Relaxed structures from a DFT study of these cases:
- the etch reaction CoCl2(s) + 2 Hacac(g) → Co(acac)2(g) + 2 HCl(g) of bulk CoCl2 (R-3m)
- a top Co atom (originally bonded to 5 Cl) carrying 1 acac (the surface has 1 Cl fewer) on CoCl2(10-14)
- the reaction Co(acac)* + Cl* + Hacac(g) → Co(acac)2* + HCl(g) at a top Co atom (originally bonded to 5 Cl) on CoCl2(10-14)
- the reaction Co(acac)2* → Co vacancy + Co(acac)2(g) at a top Co atom (originally bonded to 5 Cl) on CoCl2(10-14)
- a top Co atom (originally bonded to 5 Cl) carrying 2 acac (the surface has 2 Cl fewer) on CoCl2(10-14)
- the reaction Co* + 2 Cl* → Co vacancy + CoCl2(g) at a top Co atom (originally bonded to 5 Cl) on CoCl2(10-14)
- the reaction Co* + 2 Cl* + 2 Hacac(g) → Co vacancy + Co(acac)2(g) + 2 HCl(g) at a top Co atom (originally bonded to 5 Cl) on CoCl2(10-14)

They can include metastable forms and reference structures, such as a clean host or a free molecule. Learned potentials proposed many of the starting structures, and made any amorphous part.

A slab (C10Cl46Co24H14O4, net moment 72 μB), relaxed in r2SCAN+rVV10 with the first 18 atoms held:
98
Lattice="12.6963 0 0 4.9352 11.6979 0 0 0 27.5" pbc="T T F"
Cl 12.586 0.162 6.004
Cl 2.826 2.115 6
Cl 5.766 4.064 6.002
Cl 8.706 6.013 6.003
Cl 11.646 7.96 6.004
Cl 14.584 9.909 6.005
Cl 7.898 0.851 6.411
Cl 10.836 2.801 6.411
Cl 13.774 4.753 6.413
Cl 4.016 6.702 6.414
Cl 6.955 8.65 6.414
Cl 9.894 10.598 6.411
Co 10.335 0.365 6.519
Co 13.272 2.317 6.518
Co 3.514 4.268 6.518
Co 6.454 6.216 6.52
Co 9.395 8.165 6.52
Co 12.332 10.114 6.519
Co 7.802 0.999 8.82
Co 10.729 2.966 8.824
Cl 3.368 4.476 8.848
Co 13.657 4.914 8.827
Cl 6.323 6.431 8.849
Co 3.91 6.862 8.826
Co 6.851 8.812 8.824
Co 9.799 10.75 8.824
Cl 10.198 0.572 8.859
Cl 5.412 1.409 8.852
Cl 13.123 2.52 8.852
Cl 8.346 3.36 8.858
Cl 11.282 5.322 8.91
Cl 14.222 7.268 8.909
Cl 9.264 8.377 8.857
Cl 4.464 9.213 8.903
Cl 12.203 10.317 8.86
Cl 7.408 11.16 8.902
Cl 7.727 1.113 11.264
Co 5.343 1.528 11.272
Cl 2.93 1.935 11.292
Cl 10.646 3.044 11.273
Co 8.264 3.474 11.284
Cl 5.858 3.911 11.255
Cl 13.6 4.955 11.254
Cl 8.821 5.84 11.298
Cl 3.897 6.916 11.253
Co 14.173 7.331 11.34
Cl 6.813 8.895 11.266
Co 4.425 9.275 11.349
Cl 9.757 10.863 11.266
Co 11.229 5.419 11.372
Co 7.371 11.237 11.354
Cl 4.93 11.673 11.383
Cl 11.8 7.778 11.534
Cl 14.764 9.68 11.519
Co 2.744 2.047 13.624
Co 5.667 4.125 13.586
Co 8.698 6.049 13.631
Co 12.346 0.039 13.683
Cl 5.258 1.705 13.676
Cl 8.112 3.621 13.699
Cl 14.228 7.183 13.703
Cl 7.361 11.372 13.749
Cl 11.093 5.4 13.79
Cl 4.535 9.367 13.814
Co 11.869 7.832 14.041
Co 14.784 9.505 14.038
Cl 9.437 8.144 14.124
O 12.772 9.905 14.069
Cl 13.171 2.132 14.23
Cl 3.411 4.199 14.197
Cl 6.405 6.239 14.166
O 15.309 11.547 14.198
H 10.291 10.627 14.604
H 10.55 2.474 14.771
C 12.395 10.865 14.827
C 9.581 0.58 14.926
C 8.253 0.273 15.196
C 11.022 10.772 15.401
C 10.176 1.801 15.545
H 7.75 0.991 15.826
O 12.212 7.83 15.925
O 14.733 9.23 15.957
H 10.982 9.884 16.037
H 10.755 11.652 15.979
H 11.032 1.511 16.16
H 9.455 2.336 16.156
H 4.381 7.842 16.423
H 12.028 5.142 16.519
C 12.825 7.088 16.76
C 15.035 8.287 16.752
C 14.142 7.294 17.187
C 3.76 8.238 17.234
C 12.061 5.912 17.296
H 4.115 9.247 17.445
H 11.032 6.207 17.5
H 14.528 6.584 17.906
H 3.886 7.602 18.108
H 12.518 5.488 18.189

A slab (C10Cl46Co24H14O4, net moment 72 μB), relaxed in r2SCAN+rVV10 with the first 18 atoms held:
98
Lattice="12.6963 0 0 4.9352 11.6979 0 0 0 27.5" pbc="T T F"
Cl 12.586 0.162 6.004
Cl 2.826 2.115 6
Cl 5.766 4.064 6.002
Cl 8.706 6.013 6.003
Cl 11.646 7.96 6.004
Cl 14.584 9.909 6.005
Cl 7.898 0.851 6.411
Cl 10.836 2.801 6.411
Cl 13.774 4.753 6.413
Cl 4.016 6.702 6.414
Cl 6.955 8.65 6.414
Cl 9.894 10.598 6.411
Co 10.335 0.365 6.519
Co 13.272 2.317 6.518
Co 3.514 4.268 6.518
Co 6.454 6.216 6.52
Co 9.395 8.165 6.52
Co 12.332 10.114 6.519
Co 7.802 0.998 8.82
Co 10.728 2.966 8.824
Cl 3.368 4.476 8.848
Co 13.657 4.914 8.827
Cl 6.323 6.431 8.849
Co 3.91 6.862 8.827
Co 6.851 8.812 8.824
Co 9.799 10.75 8.824
Cl 10.198 0.572 8.859
Cl 5.413 1.408 8.851
Cl 13.123 2.52 8.852
Cl 8.345 3.36 8.858
Cl 11.281 5.322 8.91
Cl 14.221 7.268 8.908
Cl 9.264 8.377 8.857
Cl 4.464 9.213 8.903
Cl 12.204 10.317 8.86
Cl 7.407 11.16 8.902
Cl 7.727 1.113 11.264
Co 5.343 1.528 11.272
Cl 2.932 1.935 11.291
Cl 10.645 3.045 11.274
Co 8.264 3.475 11.284
Cl 5.86 3.912 11.254
Cl 13.599 4.955 11.254
Cl 8.822 5.842 11.298
Cl 3.896 6.916 11.253
Co 14.173 7.332 11.34
Cl 6.813 8.895 11.265
Co 4.424 9.275 11.348
Cl 9.757 10.863 11.265
Co 11.228 5.421 11.372
Co 7.372 11.238 11.352
Cl 4.93 11.673 11.382
Cl 11.8 7.78 11.533
Cl 14.763 9.681 11.519
Co 2.745 2.048 13.622
Co 5.668 4.126 13.585
Co 8.698 6.052 13.629
Co 12.344 0.04 13.682
Cl 5.258 1.706 13.676
Cl 8.113 3.624 13.699
Cl 14.228 7.184 13.704
Cl 7.361 11.373 13.747
Cl 11.092 5.404 13.791
Cl 4.534 9.369 13.812
Co 11.87 7.837 14.04
Co 14.781 9.505 14.037
Cl 9.436 8.148 14.12
O 12.771 9.906 14.069
Cl 13.169 2.133 14.224
Cl 3.412 4.2 14.195
Cl 6.405 6.242 14.165
O 15.308 11.548 14.197
H 10.291 10.627 14.608
H 10.55 2.475 14.77
C 12.394 10.866 14.828
C 9.581 0.582 14.925
C 8.253 0.274 15.196
C 11.022 10.773 15.404
C 10.175 1.802 15.544
H 7.75 0.992 15.827
O 12.208 7.829 15.924
O 14.737 9.235 15.956
H 10.984 9.884 16.039
H 10.756 11.652 15.983
H 11.032 1.512 16.159
H 9.455 2.338 16.155
H 12.033 5.139 16.52
H 4.39 7.877 16.451
C 12.827 7.088 16.756
C 15.034 8.292 16.754
C 14.144 7.291 17.179
C 12.064 5.911 17.295
C 3.752 8.257 17.256
H 11.034 6.206 17.497
H 4.091 9.269 17.482
H 14.533 6.577 17.891
H 3.874 7.616 18.127
H 12.521 5.491 18.189

A slab (C10Cl46Co24H14O4, net moment 72 μB), relaxed in r2SCAN+rVV10 with the first 18 atoms held:
98
Lattice="12.6963 0 0 4.9352 11.6979 0 0 0 27.5" pbc="T T F"
Cl 12.586 0.162 6.004
Cl 2.826 2.115 6
Cl 5.766 4.064 6.002
Cl 8.706 6.013 6.003
Cl 11.646 7.96 6.004
Cl 14.584 9.909 6.005
Cl 7.898 0.851 6.411
Cl 10.836 2.801 6.411
Cl 13.774 4.753 6.413
Cl 4.016 6.702 6.414
Cl 6.955 8.65 6.414
Cl 9.894 10.598 6.411
Co 10.335 0.365 6.519
Co 13.272 2.317 6.518
Co 3.514 4.268 6.518
Co 6.454 6.216 6.52
Co 9.395 8.165 6.52
Co 12.332 10.114 6.519
Co 7.802 0.999 8.82
Co 10.729 2.966 8.824
Cl 3.368 4.476 8.848
Co 13.658 4.914 8.827
Cl 6.323 6.431 8.849
Co 3.91 6.862 8.826
Co 6.851 8.812 8.824
Co 9.799 10.75 8.824
Cl 10.198 0.572 8.859
Cl 5.413 1.409 8.852
Cl 13.123 2.52 8.852
Cl 8.346 3.361 8.857
Cl 11.282 5.323 8.91
Cl 14.222 7.268 8.91
Cl 9.263 8.377 8.857
Cl 4.464 9.213 8.903
Cl 12.204 10.317 8.86
Cl 7.407 11.159 8.903
Cl 7.729 1.114 11.263
Co 5.343 1.528 11.272
Cl 2.931 1.935 11.293
Cl 10.647 3.044 11.273
Co 8.264 3.475 11.284
Cl 5.858 3.911 11.255
Cl 13.602 4.955 11.253
Cl 8.82 5.841 11.298
Cl 3.898 6.917 11.254
Co 14.173 7.331 11.341
Cl 6.812 8.894 11.267
Co 4.425 9.276 11.349
Cl 9.759 10.863 11.265
Co 11.229 5.419 11.372
Co 7.374 11.236 11.355
Cl 4.93 11.673 11.382
Cl 11.8 7.778 11.535
Cl 14.764 9.681 11.519
Co 2.743 2.041 13.625
Co 5.662 4.123 13.585
Co 8.694 6.045 13.631
Co 12.333 0.038 13.679
Cl 5.26 1.705 13.677
Cl 8.111 3.622 13.699
Cl 14.229 7.184 13.704
Cl 7.369 11.368 13.748
Cl 11.093 5.398 13.789
Cl 4.534 9.369 13.817
Co 11.868 7.83 14.042
Co 14.779 9.506 14.038
Cl 9.435 8.138 14.129
O 12.766 9.902 14.07
Cl 13.169 2.122 14.236
Cl 3.406 4.195 14.197
Cl 6.4 6.237 14.165
O 15.298 11.548 14.193
H 10.284 10.623 14.607
H 10.545 2.472 14.769
C 12.387 10.862 14.828
C 9.572 0.58 14.923
C 8.245 0.272 15.194
C 11.015 10.768 15.403
C 10.167 1.8 15.542
H 7.741 0.99 15.825
O 12.215 7.825 15.926
O 14.73 9.239 15.957
H 10.977 9.879 16.037
H 10.749 11.647 15.982
H 11.022 1.509 16.159
H 9.447 2.337 16.152
H 12.055 5.132 16.506
H 4.39 7.892 16.45
C 12.835 7.084 16.758
C 15.034 8.301 16.758
C 14.148 7.3 17.188
C 12.081 5.898 17.288
C 3.754 8.273 17.256
H 11.048 6.183 17.493
H 4.09 9.286 17.476
H 14.538 6.592 17.907
H 3.882 7.635 18.129
H 12.541 5.475 18.178

A slab (C10Cl46Co24H14O4, net moment 72 μB), relaxed in r2SCAN+rVV10 with the first 18 atoms held:
98
Lattice="12.6963 0 0 4.9352 11.6979 0 0 0 27.5" pbc="T T F"
Cl 12.586 0.162 6.004
Cl 2.826 2.115 6
Cl 5.766 4.064 6.002
Cl 8.706 6.013 6.003
Cl 11.646 7.96 6.004
Cl 14.584 9.909 6.005
Cl 7.898 0.851 6.411
Cl 10.836 2.801 6.411
Cl 13.774 4.753 6.413
Cl 4.016 6.702 6.414
Cl 6.955 8.65 6.414
Cl 9.894 10.598 6.411
Co 10.335 0.365 6.519
Co 13.272 2.317 6.518
Co 3.514 4.268 6.518
Co 6.454 6.216 6.52
Co 9.395 8.165 6.52
Co 12.332 10.114 6.519
Co 7.801 0.999 8.82
Co 10.729 2.966 8.825
Cl 3.368 4.475 8.848
Co 13.658 4.914 8.827
Cl 6.324 6.431 8.849
Co 3.911 6.861 8.827
Co 6.851 8.813 8.823
Co 9.799 10.75 8.825
Cl 10.198 0.572 8.859
Cl 5.413 1.408 8.853
Cl 13.123 2.52 8.852
Cl 8.347 3.361 8.859
Cl 11.282 5.322 8.911
Cl 14.222 7.267 8.911
Cl 9.263 8.377 8.858
Cl 4.464 9.213 8.903
Cl 12.204 10.317 8.861
Cl 7.407 11.16 8.902
Cl 7.729 1.114 11.264
Co 5.343 1.526 11.273
Cl 2.93 1.934 11.293
Cl 10.647 3.045 11.275
Co 8.263 3.475 11.285
Cl 5.858 3.911 11.256
Cl 13.6 4.954 11.255
Cl 8.821 5.84 11.3
Cl 3.899 6.915 11.254
Co 14.173 7.33 11.341
Cl 6.813 8.896 11.266
Co 4.425 9.274 11.348
Cl 9.756 10.862 11.267
Co 11.229 5.42 11.373
Co 7.371 11.238 11.352
Cl 4.928 11.672 11.385
Cl 11.799 7.777 11.535
Cl 14.765 9.68 11.521
Co 2.745 2.05 13.623
Co 5.67 4.125 13.587
Co 8.699 6.049 13.633
Co 12.353 0.037 13.687
Cl 5.257 1.704 13.676
Cl 8.113 3.621 13.701
Cl 14.229 7.182 13.704
Cl 7.358 11.372 13.749
Cl 11.092 5.4 13.791
Cl 4.537 9.366 13.814
Co 11.871 7.832 14.043
Co 14.785 9.504 14.039
Cl 9.439 8.144 14.127
O 12.775 9.904 14.071
Cl 13.171 2.134 14.226
Cl 3.414 4.2 14.199
Cl 6.408 6.241 14.166
O 15.314 11.546 14.199
H 10.295 10.628 14.607
H 10.553 2.474 14.772
C 12.398 10.865 14.829
C 9.586 0.579 14.927
C 8.258 0.273 15.196
C 11.026 10.773 15.403
C 10.18 1.8 15.545
H 7.755 0.992 15.826
O 12.217 7.833 15.926
O 14.743 9.232 15.957
H 10.986 9.885 16.039
H 10.759 11.654 15.981
H 11.037 1.511 16.16
H 9.459 2.335 16.157
H 4.395 7.883 16.432
H 12.006 5.153 16.512
C 12.832 7.088 16.758
C 15.041 8.287 16.753
C 14.15 7.289 17.18
C 3.762 8.247 17.248
C 12.066 5.914 17.297
H 11.044 6.22 17.526
H 4.1 9.255 17.488
H 14.538 6.573 17.892
H 3.89 7.591 18.106
H 12.535 5.476 18.175
